Relaxed crystal structures

AgZnGaS3 (P21), relaxed in r2SCAN+rVV10:
{"group": "P2_1", "cell": {"a": 7.833, "b": 6.38, "c": 10.031, "beta": 99.59}, "sites": [["Zn", "2a", 0.0231, 0.5, 0.1091], ["Zn", "2a", 0.5215, 0.498, 0.1133], ["Ag", "2a", 0.2958, 0.0118, 0.2206], ["Ga", "2a", 0.7914, -0.0024, 0.2125], ["Ag", "2a", 0.8586, 0.509, 0.4337], ["Ga", "2a", 0.3648, 0.4997, 0.4513], ["S", "2a", 0.007, 0.8663, 0.1102], ["S", "2a", 0.537, 0.8643, 0.1055], ["S", "2a", 0.2957, 0.4035, 0.229], ["S", "2a", 0.7928, 0.3555, 0.1982], ["S", "2a", 0.8506, 0.9008, 0.4346], ["S", "2a", 0.3802, 0.856, 0.4558]]}

AgZnGaTe3 (P-4), relaxed in r2SCAN+rVV10:
{"group": "P-4", "cell": {"a": 6.231, "c": 18.2}, "sites": [["Zn", "1a", 0, 0, 0], ["Zn", "1c", 0.5, 0.5, 0], ["Zn", "2g", 0, 0.5, 0.5036], ["Ag", "2g", 0, 0.5, 0.1619], ["Ga", "2g", 0, 0.5, 0.8323], ["Ag", "2e", 0, 0, 0.3319], ["Ga", "2f", 0.5, 0.5, 0.3359], ["Te", "4h", 0.2593, 0.236, 0.0805], ["Te", "4h", 0.2634, 0.7456, 0.2497], ["Te", "4h", 0.2481, 0.2583, 0.4188]]}

AgZnGaTe3 (Cm), relaxed in HSEsol:
{"group": "Cm", "cell": {"a": 14.412, "b": 4.312, "c": 6.234, "beta": 115.54}, "sites": [["Ag", "2a", 0, 0, 0], ["Zn", "2a", 0.3326, 0, 0.3284], ["Ga", "2a", 0.6644, 0, 0.6757], ["Te", "2a", 0.1713, 0, 0.43], ["Te", "2a", 0.4976, 0, 0.7278], ["Te", "2a", 0.8269, 0, 0.0817]]}
